Relaxed point defects in Ba2Lu2Se5 (Cmc21)

Each is one defect in a periodic cell, named by the atoms that it adds and removes. Nearby atoms may have rearranged, and its site needn't be the most stable one. Unless it was free, the lattice is the bulk crystal's, which may come from another functional.

Se in place of one Ba atom (Ba11Lu12Se31, charge +3, atomic moments summing to 0.6 μB), relaxed in r2SCAN:
54
Lattice="-6.5174 -8.8967 0 6.5174 -8.8967 0 0 0 13.9827" pbc="T T T"
Lu 1.705 -12.8 0.198
Lu -2.18 -12.713 0.191
Lu 0.472 -3.899 0.159
Se 4.355 -6.669 0.476
Se -4.471 -6.634 0.454
Se 0.099 -6.625 0.456
Lu 4.381 -9.41 0.806
Lu -4.38 -9.407 1.082
Lu -0.011 -9.38 1.076
Se -2.16 -3.412 1.223
Se 2.283 -3.285 2.047
Se -0.091 -12.134 2.102
Ba -2.27 -6.386 3.092
Ba 2.258 -6.429 3.198
Ba -0.032 -15.387 3.288
Se 4.457 -9.159 3.441
Se -4.386 -8.759 3.612
Se -0.063 -8.66 3.626
Ba -2.322 -10.771 4.829
Ba 2.052 -10.701 4.87
Se -0.56 -2.384 5.208
Se 2.214 -13.815 5.282
Se -0.102 -4.713 5.264
Se -2.159 -13.9 5.356
Se 0.078 -16.685 6.514
Se -2.152 -7.818 6.534
Se 2.108 -7.721 6.478
Lu 0.067 -13.93 7.151
Se 4.643 -11.076 7.176
Lu -2.298 -5.165 7.202
Lu 2.304 -4.985 7.263
Se 0.06 -11.138 7.498
Se -4.291 -11.182 7.559
Lu 4.372 -8.137 7.874
Lu -4.328 -8.407 8
Lu 0.003 -8.325 8.038
Se -0.028 -5.584 8.927
Se -2.13 -14.529 9.044
Se 2.206 -14.488 9.049
Ba -2.156 -11.359 10.159
Ba 0.147 -2.526 10.215
Ba 1.993 -11.418 10.317
Se 4.308 -9.246 10.293
Se -4.311 -9.004 10.576
Se -0.038 -8.99 10.596
Ba -0.051 -16.016 11.736
Ba 2.223 -7.114 11.776
Ba -2.188 -7.051 11.938
Se -0.138 -12.896 12.247
Se 2.314 -3.993 12.206
Se -2.193 -3.903 12.84
Se 0.091 -1.139 13.442
Se 2.086 -10.013 13.519
Se -2.183 -9.928 13.613

Se in place of one Ba atom (Ba11Lu12Se31, charge +1, atomic moments summing to 0.6 μB), loosely relaxed in r2SCAN:
54
Lattice="-6.5174 -8.8967 0 6.5174 -8.8967 0 0 0 13.9827" pbc="T T T"
Lu 2.1 -12.764 0.172
Lu -2.171 -12.74 0.188
Lu 0.114 -3.862 0.161
Se -4.381 -6.638 0.421
Se 0.047 -6.637 0.443
Se 4.361 -6.664 0.501
Lu -4.356 -9.457 1.038
Lu 0.01 -9.431 1.041
Lu 4.388 -9.457 1.081
Se -2.147 -3.287 1.908
Se 0.015 -12.144 2.009
Se 2.22 -3.276 1.972
Ba -2.23 -6.384 3.106
Ba 0 -15.309 3.24
Ba 2.218 -6.377 3.174
Se -4.383 -8.742 3.554
Se -0.059 -8.698 3.589
Se 4.406 -8.851 3.667
Ba 2.098 -10.771 4.73
Ba -2.344 -10.77 4.819
Se -0.937 -2.5 4.926
Se 2.211 -13.865 5.305
Se -0.076 -4.779 5.273
Se -2.165 -13.894 5.359
Se 0.113 -16.681 6.509
Se 2.072 -7.717 6.457
Se -2.164 -7.86 6.571
Se 4.619 -11.074 7.123
Lu 0.069 -13.939 7.152
Lu -2.252 -5.16 7.168
Lu 2.251 -4.977 7.24
Se 0.074 -11.151 7.466
Se -4.286 -11.184 7.586
Lu 4.367 -8.14 7.794
Lu -4.346 -8.419 8.049
Lu 0.017 -8.368 8.044
Se -0.02 -5.634 8.937
Se -2.143 -14.533 9.014
Se 2.216 -14.525 9.009
Ba -2.161 -11.413 10.226
Se 4.321 -9.191 10.224
Ba 0.079 -2.574 10.23
Ba 2.09 -11.475 10.294
Se -4.342 -9.033 10.627
Se 0.008 -9.034 10.608
Ba -0.058 -15.988 11.8
Ba 2.239 -7.086 11.815
Ba -2.169 -7.015 11.862
Se -0.02 -12.866 12.317
Se 2.215 -3.966 12.283
Se -2.161 -3.897 12.378
Se -0.012 -1.08 13.521
Se -2.157 -9.958 13.565
Se 2.211 -9.962 13.569

Se in place of one Ba atom (Ba11Lu12Se31, charge -1, atomic moments summing to 0.6 μB), relaxed in r2SCAN:
54
Lattice="-6.5174 -8.8967 0 6.5174 -8.8967 0 0 0 13.9827" pbc="T T T"
Lu 0.003 -3.763 0.107
Lu -2.135 -12.654 0.197
Lu 2.142 -12.654 0.196
Se -4.292 -6.554 0.358
Se 4.298 -6.554 0.357
Se 0.004 -6.541 0.426
Lu -4.484 -9.277 1.026
Lu 4.486 -9.277 1.024
Lu 0.002 -9.383 1.058
Se 0.004 -12.047 2.001
Se -2.11 -3.103 1.984
Se 2.116 -3.102 1.987
Se -0.002 -16.839 2.907
Ba -2.201 -6.185 3.1
Ba 2.196 -6.185 3.101
Se -0.004 -8.612 3.589
Se -4.187 -8.614 3.664
Se 4.177 -8.618 3.658
Ba -2.112 -10.835 4.801
Ba 2.102 -10.832 4.809
Ba -0.005 -1.862 4.84
Se -2.22 -13.922 5.322
Se 2.216 -13.92 5.324
Se -0.002 -4.983 5.317
Se -0.005 -16.811 6.606
Se -2.157 -7.886 6.582
Se 2.149 -7.886 6.58
Lu -0.003 -14.021 7.021
Lu -2.201 -5.08 7.136
Lu 2.195 -5.08 7.135
Se -4.345 -11.181 7.431
Se -0.005 -11.208 7.429
Se 4.336 -11.18 7.433
Lu -4.337 -8.371 8.043
Lu 4.329 -8.37 8.043
Lu -0.003 -8.376 8.064
Se -2.155 -14.572 8.986
Se 2.149 -14.572 8.985
Se -0.003 -5.677 8.991
Ba -2.172 -11.467 10.158
Ba 2.175 -11.467 10.159
Ba 0.002 -2.549 10.165
Se -4.322 -9.077 10.577
Se 0.002 -9.1 10.607
Se 4.326 -9.077 10.578
Ba 0.002 -15.863 11.76
Ba -2.167 -6.997 11.8
Ba 2.172 -6.995 11.799
Se 0.001 -12.733 12.317
Se -2.197 -3.87 12.295
Se 2.201 -3.869 12.296
Se 0.003 -1.03 13.376
Se -2.234 -9.861 13.629
Se 2.239 -9.862 13.626

Se in place of one Ba atom (Ba11Lu12Se31, charge -3, atomic moments summing to 0.7 μB), loosely relaxed in r2SCAN:
54
Lattice="-6.5174 -8.8967 0 6.5174 -8.8967 0 0 0 13.9827" pbc="T T T"
Lu -2.065 -12.695 0.041
Lu 2.06 -12.696 0.04
Lu -0.002 -3.781 0.226
Se -4.342 -6.578 0.368
Se -0.002 -6.621 0.37
Se 4.339 -6.579 0.371
Lu -4.252 -9.41 1.071
Lu -0.001 -9.399 1.06
Lu 4.248 -9.416 1.077
Se -0.003 -12.14 1.904
Se -3.717 -11.988 2.031
Se 3.709 -11.992 2.033
Se -0.001 -3.506 2.884
Ba -0.001 -15.234 3.183
Ba -2.105 -6.166 3.22
Ba 2.104 -6.168 3.216
Se -4.284 -8.556 3.536
Se 4.289 -8.56 3.542
Se 0 -8.722 3.632
Ba -2.363 -10.692 4.873
Ba 2.359 -10.693 4.874
Se -2.185 -13.822 5.383
Se 2.184 -13.823 5.386
Se 0.001 -5.387 5.73
Se -0.002 -16.72 6.571
Se -2.336 -7.883 6.654
Se 2.332 -7.885 6.654
Lu -0.001 -13.942 7.169
Lu -2.223 -5.071 7.275
Lu 2.222 -5.071 7.274
Se -0.003 -11.137 7.407
Se -4.357 -11.228 7.632
Se 4.352 -11.228 7.632
Lu -0.001 -8.183 7.89
Lu -4.453 -8.437 8.104
Lu 4.45 -8.436 8.104
Se -2.127 -14.566 9.069
Se 2.126 -14.567 9.069
Se 0 -5.655 9.216
Ba -2.173 -11.381 10.147
Ba 2.17 -11.382 10.148
Ba -0.002 -2.566 10.279
Se -0.002 -9.02 10.42
Se -4.379 -9.06 10.677
Se 4.372 -9.06 10.677
Ba -2.148 -6.977 11.759
Ba 2.142 -6.978 11.761
Ba -0.003 -15.917 11.853
Se -0.004 -12.792 12.133
Se -2.181 -3.871 12.349
Se 2.176 -3.871 12.349
Se 2.097 -9.85 13.459
Se -2.098 -9.85 13.458
Se -0.003 -1.014 13.688

Se in place of one Lu atom (Ba12Lu11Se31, charge +1), relaxed in r2SCAN:
54
Lattice="-6.5174 -8.8967 0 6.5174 -8.8967 0 0 0 13.9827" pbc="T T T"
Lu -2.209 -12.697 0.116
Lu 2.198 -12.701 0.117
Lu -0.008 -3.766 0.181
Se -4.355 -6.569 0.453
Se -0.003 -6.59 0.454
Se 4.346 -6.569 0.452
Lu -4.32 -9.384 1.045
Lu 4.308 -9.381 1.048
Se -0.007 -9.453 1.186
Se -0.011 -11.925 1.997
Se -2.199 -3.192 1.986
Se 2.186 -3.192 1.985
Ba -2.194 -6.293 3.123
Ba 2.184 -6.291 3.122
Ba -0.006 -15.258 3.195
Se -0.002 -8.705 3.535
Se -4.338 -8.7 3.591
Se 4.328 -8.7 3.593
Ba -2.206 -10.798 4.833
Ba 2.195 -10.798 4.835
Ba -0.006 -1.882 4.809
Se -2.169 -13.915 5.29
Se 2.157 -13.913 5.29
Se -0.005 -5.021 5.284
Se -2.162 -7.89 6.55
Se 2.148 -7.891 6.549
Se -0.011 -16.799 6.6
Lu -0.008 -14.009 7.146
Lu -2.174 -5.103 7.133
Lu 2.158 -5.106 7.131
Se -4.355 -11.205 7.439
Se -0.008 -11.206 7.426
Se 4.337 -11.203 7.443
Lu -4.333 -8.403 8.044
Lu -0.006 -8.394 8.047
Lu 4.315 -8.402 8.049
Se -2.19 -14.591 8.971
Se 2.177 -14.591 8.969
Se -0.009 -5.674 8.975
Ba -2.163 -11.483 10.125
Ba 2.147 -11.481 10.122
Ba -0.006 -2.554 10.152
Se -4.313 -9.088 10.617
Se -0.008 -9.092 10.591
Se 4.297 -9.091 10.622
Ba -0.007 -15.914 11.789
Ba -2.154 -6.981 11.782
Ba 2.14 -6.981 11.787
Se -0.004 -12.792 12.314
Se -2.189 -3.832 12.312
Se 2.17 -3.835 12.314
Se -2.082 -9.888 13.601
Se 2.062 -9.883 13.611
Se -0.006 -0.993 13.602

Se in place of one Lu atom (Ba12Lu11Se31, charge -3), relaxed in r2SCAN:
54
Lattice="-6.5174 -8.8967 0 6.5174 -8.8967 0 0 0 13.9827" pbc="T T T"
Lu -0.125 -3.709 0.111
Lu -2.182 -12.594 0.227
Lu 1.977 -12.536 0.276
Se -4.414 -6.568 0.44
Se 4.282 -6.593 0.444
Se -0.098 -6.336 0.48
Lu -4.346 -9.43 0.97
Lu 4.066 -9.371 1.168
Se 1.265 -9.383 1.53
Se -2.269 -3.214 2.02
Se 2.085 -3.196 1.991
Se -0.178 -12.434 2.124
Ba -2.147 -6.386 3.02
Ba 2.115 -6.397 3.014
Ba 0.011 -15.355 3.164
Se -4.285 -8.744 3.555
Se 0.016 -8.702 3.691
Se 4.415 -8.711 3.736
Ba -2.122 -10.852 4.607
Ba 2.161 -10.813 4.591
Ba 0.057 -1.897 4.768
Se -2.186 -13.949 5.292
Se 2.189 -13.924 5.258
Se 0.007 -5.014 5.253
Se -2.174 -7.892 6.528
Se 0.067 -16.775 6.558
Se 2.164 -7.872 6.576
Lu 0.01 -13.966 7.104
Lu -2.164 -5.087 7.074
Lu 2.182 -5.094 7.11
Se -4.323 -11.191 7.433
Se -0.013 -11.201 7.411
Se 4.352 -11.198 7.388
Lu -4.315 -8.381 8.046
Lu -0.01 -8.391 8
Lu 4.366 -8.372 7.952
Se 2.19 -14.559 8.921
Se -2.138 -14.546 8.932
Se -0.005 -5.667 8.912
Ba 2.148 -11.475 10.157
Ba -0.05 -2.577 10.165
Ba -2.222 -11.449 10.256
Se -0.06 -9.071 10.543
Se 4.313 -9.032 10.483
Se -4.412 -9.053 10.597
Ba -0.078 -15.919 11.865
Ba -2.178 -7.094 12.031
Ba 2.05 -7.049 11.995
Se -2.215 -3.949 12.214
Se -0.063 -12.795 12.304
Se 2.102 -3.878 12.275
Se 2.386 -10.066 13.176
Se -2.108 -9.919 13.676
Se -0.163 -0.921 13.66

Se in place of one Lu atom (Ba12Lu11Se31, charge -5), relaxed in r2SCAN:
54
Lattice="-6.5174 -8.8967 0 6.5174 -8.8967 0 0 0 13.9827" pbc="T T T"
Lu -2.134 -12.678 0.14
Lu 2.129 -12.684 0.095
Se -4.373 -6.599 0.564
Se 4.369 -6.599 0.559
Se 0.051 -6.999 0.868
Lu -4.352 -9.578 1.105
Lu 4.339 -9.563 1.077
Lu 0.03 -9.577 1.255
Se 0.012 -12.229 2.098
Se 4.069 -12.076 2.135
Se -4.086 -12.081 2.177
Ba 0.001 -15.268 3.139
Ba -2.136 -6.315 3.086
Ba 2.151 -6.325 3.129
Se -4.348 -8.682 3.629
Se 4.357 -8.698 3.614
Se 0.001 -8.815 3.851
Ba 0.007 -1.881 4.729
Ba -2.221 -10.805 4.765
Ba 2.222 -10.812 4.758
Se -0.008 -4.97 5.236
Se -2.163 -13.908 5.268
Se 2.175 -13.909 5.258
Se -0.003 -16.79 6.554
Se -2.225 -7.851 6.606
Se 2.223 -7.849 6.595
Lu 0.003 -13.96 7.08
Lu -2.191 -5.05 7.118
Lu 2.182 -5.042 7.117
Se -0.009 -11.167 7.33
Se -4.357 -11.16 7.409
Se 4.354 -11.157 7.401
Lu 0 -8.27 7.999
Lu -4.383 -8.324 8.088
Lu 4.378 -8.322 8.084
Se 0.006 -5.584 8.815
Se -2.125 -14.496 8.877
Se 2.101 -14.503 8.868
Ba -2.06 -11.291 10.032
Ba 2.061 -11.248 9.985
Se -0.01 -8.882 10.549
Se -4.315 -8.985 10.615
Se 4.319 -8.968 10.614
Ba -0.023 -2.648 10.583
Ba 0.014 -15.893 11.948
Se 3.6 -12.834 11.909
Se -3.699 -12.716 12.028
Ba -2.075 -6.947 12.207
Ba 2.067 -6.877 12.178
Se -0.024 -12.766 12.312
Se -0.054 -4.768 12.699
Se 2.137 -9.899 13.61
Se -0.001 -0.96 13.629
Se -2.119 -9.883 13.688

Se in place of one Lu atom (Ba12Lu11Se31, charge -2, atomic moments summing to 0.6 μB), loosely relaxed in r2SCAN:
54
Lattice="-6.5174 -8.8967 0 6.5174 -8.8967 0 0 0 13.9827" pbc="T T T"
Lu 2.107 -12.676 0.137
Lu -0.075 -3.735 0.146
Lu -2.18 -12.587 0.18
Se -4.404 -6.611 0.426
Se 4.271 -6.585 0.463
Se -0.028 -6.395 0.492
Lu -4.343 -9.459 0.977
Lu 4.055 -9.396 1.122
Se 1.05 -9.434 1.546
Se -0.009 -12.282 2.047
Se -2.277 -3.217 1.995
Se 2.124 -3.212 2.009
Ba -2.162 -6.379 3.034
Ba 0.009 -15.302 3.14
Ba 2.132 -6.371 3.089
Se -4.324 -8.726 3.547
Se -0.028 -8.686 3.732
Se 4.4 -8.699 3.68
Ba -2.171 -10.809 4.688
Ba 2.173 -10.784 4.664
Ba 0.03 -1.881 4.771
Se -2.172 -13.917 5.268
Se 2.183 -13.91 5.258
Se -0.004 -5.004 5.264
Se -2.184 -7.879 6.533
Se 0.044 -16.772 6.561
Se 2.177 -7.864 6.573
Lu 0.011 -13.967 7.104
Lu -2.179 -5.079 7.086
Lu 2.183 -5.085 7.11
Se -4.335 -11.184 7.429
Se -0.009 -11.193 7.404
Se 4.35 -11.187 7.404
Lu -4.327 -8.371 8.046
Lu -0.009 -8.377 7.996
Lu 4.361 -8.366 7.987
Se 2.178 -14.558 8.924
Se -2.152 -14.548 8.939
Se 0.007 -5.661 8.914
Ba 2.145 -11.475 10.142
Ba -2.211 -11.448 10.236
Ba -0.039 -2.575 10.171
Se -0.044 -9.075 10.533
Se 4.303 -9.054 10.521
Se -4.404 -9.059 10.597
Ba -0.075 -15.947 11.863
Ba 2.082 -7.023 11.915
Ba -2.155 -7.133 12.02
Se -2.197 -3.975 12.243
Se -0.052 -12.832 12.279
Se 2.117 -3.87 12.285
Se 2.254 -10.062 13.229
Se -2.099 -9.925 13.679
Se -0.166 -0.949 13.671

Ba in place of one Se atom (Ba13Lu12Se29, charge +2), relaxed in r2SCAN:
54
Lattice="-6.5174 -8.8967 0 6.5174 -8.8967 0 0 0 13.9827" pbc="T T T"
Lu -2.207 -12.684 0.233
Lu 2.208 -12.684 0.233
Se -4.458 -6.656 0.37
Se 4.459 -6.656 0.362
Lu 0.001 -4.033 0.443
Se 0.002 -6.694 0.479
Lu 0.002 -9.521 0.977
Lu -4.477 -9.42 1.341
Lu 4.477 -9.415 1.339
Se 0 -12.159 2.014
Se -2.19 -3.286 2.104
Se 2.193 -3.286 2.109
Ba -0.001 -15.241 3.178
Ba -2.173 -6.414 3.204
Ba 2.17 -6.414 3.205
Se 0 -8.774 3.514
Se -4.324 -8.695 3.805
Se 4.323 -8.694 3.803
Ba -2.125 -10.82 4.803
Ba 2.124 -10.82 4.801
Ba -0.001 -1.929 4.804
Se -2.16 -13.937 5.324
Se 2.159 -13.937 5.323
Se -0.001 -5.029 5.288
Se -0.003 -16.769 6.579
Se -2.105 -7.898 6.562
Se 2.101 -7.897 6.56
Lu -0.001 -13.974 7.136
Lu -2.174 -5.135 7.082
Lu 2.171 -5.134 7.083
Se -4.274 -11.199 7.382
Se 4.269 -11.199 7.381
Se -0.002 -11.218 7.522
Lu -4.319 -8.375 7.945
Lu 4.314 -8.375 7.944
Lu -0.001 -8.444 8.103
Se -0.001 -5.743 8.948
Se -2.215 -14.545 8.987
Se 2.211 -14.545 8.988
Ba -0.003 -2.729 9.613
Ba -2.201 -11.414 10.222
Ba 2.198 -11.414 10.222
Se -4.411 -9.027 10.524
Se 4.402 -9.026 10.523
Se -0.002 -9.054 10.696
Ba -0.005 -15.409 11.334
Ba -2.187 -6.977 11.873
Ba 2.181 -6.973 11.867
Se -0.001 -12.552 12.397
Se -1.971 -3.75 12.401
Se 1.969 -3.746 12.402
Ba -0.003 -1.036 12.524
Se -2.353 -9.895 13.682
Se 2.356 -9.897 13.68

Ba in place of one Se atom (Ba13Lu12Se29, charge +4), relaxed in r2SCAN:
54
Lattice="-6.5174 -8.8967 0 6.5174 -8.8967 0 0 0 13.9827" pbc="T T T"
Lu -2.369 -12.834 0.218
Lu 2.526 -12.828 0.231
Lu 0.119 -3.239 0.219
Se -3.961 -6.658 0.491
Se 4.143 -6.633 0.456
Lu 0.088 -10.393 0.688
Lu 4.304 -9.312 1.116
Lu -4.168 -9.347 1.224
Se -1.972 -3.274 2.056
Se 2.187 -3.2 2.09
Se 0.123 -12.406 2.283
Se -0.097 -8.481 2.595
Ba -0.052 -15.386 3.341
Ba 2.213 -6.309 3.384
Ba -2.331 -6.283 3.559
Se 4.221 -8.776 3.669
Se -4.337 -8.74 3.771
Ba 2.028 -10.731 4.846
Ba -0.057 -1.896 4.848
Ba -2.105 -10.716 4.852
Se -2.206 -13.819 5.344
Se 2.081 -13.818 5.41
Se -0.039 -4.995 5.36
Se -0.102 -16.708 6.518
Se 2.091 -7.853 6.554
Se -2.155 -7.833 6.684
Lu -0.109 -13.933 7.174
Lu -2.222 -4.994 7.155
Lu 2.153 -5.048 7.153
Se -4.35 -11.186 7.402
Se 4.266 -11.166 7.447
Se -0.045 -11.134 7.575
Lu -4.456 -8.468 7.905
Lu 4.304 -8.411 7.988
Lu 0.014 -8.403 8.115
Se 2.001 -14.478 8.948
Se -2.224 -14.547 9.019
Se 0.012 -5.642 8.977
Ba 0.015 -2.585 10.051
Ba -2.189 -11.419 10.251
Ba 2.156 -11.407 10.255
Se -4.446 -9.097 10.495
Se 4.463 -9.121 10.552
Se -0.027 -8.93 10.787
Ba -2.417 -6.806 10.799
Ba 2.411 -6.96 11.391
Ba 0.02 -15.814 11.738
Se -1.862 -4.129 12.42
Se 2.044 -3.99 12.398
Se 0.057 -12.703 12.64
Se 2.39 -10.054 13.427
Se -2.247 -9.99 13.458
Se 0.103 -0.659 13.732
Ba -0.809 -7.037 13.872

Ba in place of one Se atom (Ba13Lu12Se29, charge +3, atomic moments summing to 0.4 μB), relaxed in r2SCAN:
54
Lattice="-6.5174 -8.8967 0 6.5174 -8.8967 0 0 0 13.9827" pbc="T T T"
Lu -2.353 -12.844 0.199
Lu 2.486 -12.824 0.227
Se -3.956 -6.669 0.449
Se 4.184 -6.646 0.437
Lu 0.132 -3.442 0.396
Lu 0.068 -10.389 0.724
Lu 4.303 -9.352 1.124
Lu -4.165 -9.374 1.209
Se -2.131 -3.165 2.115
Se 0.162 -12.457 2.235
Se -4.199 -12.051 2.152
Se -0.14 -8.585 2.693
Ba -0.06 -15.391 3.325
Ba 2.132 -6.275 3.281
Ba -2.292 -6.226 3.472
Se 4.204 -8.704 3.668
Se -4.333 -8.696 3.75
Ba -2.119 -10.705 4.819
Ba 2.037 -10.722 4.788
Ba -0.065 -1.85 4.838
Se -2.215 -13.819 5.32
Se -0.046 -4.958 5.348
Se 2.087 -13.815 5.387
Se -0.098 -16.699 6.525
Se 2.092 -7.844 6.54
Se -2.167 -7.819 6.659
Lu -2.232 -4.985 7.135
Lu 2.154 -5.04 7.125
Lu -0.108 -13.92 7.151
Se -4.36 -11.174 7.409
Se 4.272 -11.153 7.451
Se -0.043 -11.128 7.55
Lu -4.45 -8.455 7.914
Lu 4.299 -8.398 7.99
Lu 0.005 -8.391 8.083
Se 2.011 -14.478 8.941
Se -2.232 -14.537 8.998
Se 0.001 -5.625 8.964
Ba 0.022 -2.588 10.13
Ba -2.178 -11.424 10.255
Ba 2.163 -11.401 10.256
Se -4.425 -9.097 10.502
Se 4.473 -9.108 10.554
Se -0.017 -8.925 10.739
Ba -2.41 -6.791 10.841
Ba 2.418 -6.948 11.403
Ba 0.049 -15.887 11.876
Se 2.051 -3.981 12.417
Se -1.869 -4.111 12.464
Se 0.062 -12.73 12.595
Se -2.237 -10.028 13.445
Se 2.342 -10.005 13.423
Se 0.098 -0.789 13.79
Ba -0.747 -7.059 13.853

Ba in place of one Se atom (Ba13Lu12Se29, charge +1, atomic moments summing to 0.5 μB), relaxed in r2SCAN:
54
Lattice="-6.5174 -8.8967 0 6.5174 -8.8967 0 0 0 13.9827" pbc="T T T"
Lu -2.181 -12.716 0.221
Lu 2.183 -12.715 0.222
Se -4.489 -6.675 0.322
Se 4.497 -6.676 0.312
Lu 0.002 -3.888 0.377
Se 0.002 -6.665 0.472
Lu 0.001 -9.524 0.964
Lu -4.57 -9.643 1.392
Lu 4.569 -9.643 1.393
Se 0.001 -12.181 2.011
Se -2.253 -3.391 2.143
Se 2.256 -3.391 2.144
Ba -0.002 -15.33 3.06
Ba -2.185 -6.486 3.125
Ba 2.18 -6.486 3.126
Se -0.002 -8.814 3.514
Se -4.327 -8.754 3.805
Se 4.324 -8.753 3.805
Ba -2.133 -10.846 4.8
Ba 2.129 -10.846 4.799
Ba -0.002 -1.943 4.868
Se -0.001 -5.059 5.235
Se -2.162 -13.969 5.271
Se 2.16 -13.968 5.271
Se -0.004 -16.768 6.59
Se -2.113 -7.907 6.568
Se 2.106 -7.907 6.566
Lu -0.002 -13.963 7.055
Lu -2.154 -5.122 7.05
Lu 2.15 -5.122 7.05
Se -4.309 -11.205 7.428
Se 4.303 -11.206 7.428
Se -0.003 -11.21 7.513
Lu -4.324 -8.385 7.96
Lu 4.317 -8.386 7.958
Lu -0.003 -8.411 8.108
Se -2.241 -14.507 8.918
Se 2.235 -14.505 8.919
Se -0.002 -5.7 8.921
Ba -0.001 -2.71 9.875
Ba -2.218 -11.377 10.235
Ba 2.217 -11.378 10.236
Se -4.431 -8.988 10.547
Se 4.426 -8.989 10.546
Se -0.001 -9.031 10.698
Ba -0.005 -15.288 11.091
Ba -2.192 -6.967 11.935
Ba 2.19 -6.967 11.934
Se 0.002 -12.518 12.375
Se -2.027 -3.727 12.398
Se 2.027 -3.727 12.397
Ba -0.003 -0.426 12.811
Se -2.383 -9.895 13.729
Se 2.385 -9.895 13.729

Ba in place of one Lu atom (Ba13Lu11Se30, charge -1), relaxed in r2SCAN:
54
Lattice="-6.5174 -8.8967 0 6.5174 -8.8967 0 0 0 13.9827" pbc="T T T"
Lu -2.164 -12.704 0.122
Lu 2.157 -12.703 0.12
Ba -0.002 -3.859 0.3
Se -0.001 -6.895 0.437
Se -4.304 -6.593 0.468
Se 4.301 -6.593 0.468
Lu -0.001 -9.535 1.04
Lu -4.287 -9.379 1.081
Lu 4.282 -9.378 1.081
Se -0.003 -12.185 1.972
Se -4.032 -12.019 2.164
Se 4.026 -12.016 2.163
Ba -0.004 -15.224 3.137
Ba -2.18 -6.344 3.171
Ba 2.174 -6.344 3.17
Se -4.353 -8.668 3.637
Se -0.002 -8.748 3.596
Se 4.348 -8.668 3.636
Ba -2.174 -10.793 4.777
Ba 2.168 -10.793 4.778
Ba -0.003 -1.852 4.82
Se -2.169 -13.913 5.305
Se 2.165 -13.913 5.306
Se -0.001 -4.983 5.267
Se -0.003 -16.78 6.568
Se -2.184 -7.865 6.554
Se 2.177 -7.865 6.555
Lu -0.003 -13.986 7.123
Lu -2.186 -5.079 7.131
Lu 2.181 -5.079 7.13
Se -4.361 -11.191 7.432
Se -0.004 -11.197 7.41
Se 4.353 -11.191 7.432
Lu -4.35 -8.382 8.028
Lu -0.004 -8.378 7.994
Lu 4.345 -8.382 8.029
Se -2.165 -14.579 8.947
Se 2.159 -14.579 8.946
Se -0.001 -5.671 8.938
Ba -2.145 -11.453 10.111
Ba 2.141 -11.453 10.111
Ba -0.002 -2.605 10.215
Se -0.002 -9.059 10.537
Se -4.369 -9.088 10.573
Se 4.363 -9.087 10.573
Ba -0.002 -15.887 11.804
Ba -2.183 -7.054 11.824
Ba 2.179 -7.052 11.823
Se -2.37 -3.93 12.161
Se 2.363 -3.929 12.16
Se -0.004 -12.779 12.269
Se -2.177 -9.937 13.514
Se 2.176 -9.937 13.512
Se -0.003 -0.794 13.656

Lu in place of one Se atom (Ba12Lu13Se29, charge +1), loosely relaxed in r2SCAN:
54
Lattice="-6.5174 -8.8967 0 6.5174 -8.8967 0 0 0 13.9827" pbc="T T T"
Lu -2.197 -12.599 0.264
Lu 2.194 -12.6 0.258
Se -4.332 -6.474 0.407
Se 4.331 -6.47 0.414
Se 0.001 -6.623 0.467
Lu 0 -3.868 0.569
Lu -4.715 -9.484 0.943
Lu 4.714 -9.484 0.947
Lu 0.001 -9.393 1.027
Se -0.001 -12.068 2.038
Se -2.247 -3.246 2.151
Se 2.243 -3.247 2.155
Ba -0.002 -15.192 3.11
Ba -2.234 -6.421 3.151
Ba 2.231 -6.421 3.153
Se -4.433 -8.727 3.476
Se 4.432 -8.725 3.48
Se -0.002 -8.708 3.595
Ba -2.194 -10.805 4.701
Ba 2.191 -10.804 4.701
Ba -0.001 -1.91 4.766
Se -2.128 -13.946 5.338
Se 2.128 -13.945 5.335
Se -0.001 -5.052 5.299
Se -0.002 -16.83 6.641
Se -2.226 -7.951 6.574
Se 2.22 -7.951 6.574
Lu -2.219 -5.183 7.074
Lu 2.216 -5.183 7.074
Lu 0 -14.001 7.181
Se -4.236 -11.218 7.397
Se 4.231 -11.217 7.397
Se -0.002 -11.249 7.513
Lu -0.002 -8.485 7.984
Lu -4.363 -8.388 8.115
Lu 4.358 -8.387 8.115
Se -0.002 -5.804 8.91
Se -2.218 -14.602 9.064
Se 2.216 -14.604 9.064
Ba -0.002 -2.824 9.514
Ba 2.188 -11.416 10.249
Ba -2.19 -11.414 10.251
Se 0 -9.017 10.598
Se -4.559 -9.134 10.702
Se 4.551 -9.133 10.703
Ba -0.002 -15.617 11.922
Ba -2.176 -6.905 11.888
Ba 2.176 -6.903 11.887
Lu -0.004 -1.437 12.324
Se -0.002 -12.547 12.396
Se -1.923 -3.613 12.438
Se 1.918 -3.612 12.438
Se -2.302 -9.812 13.672
Se 2.305 -9.813 13.672
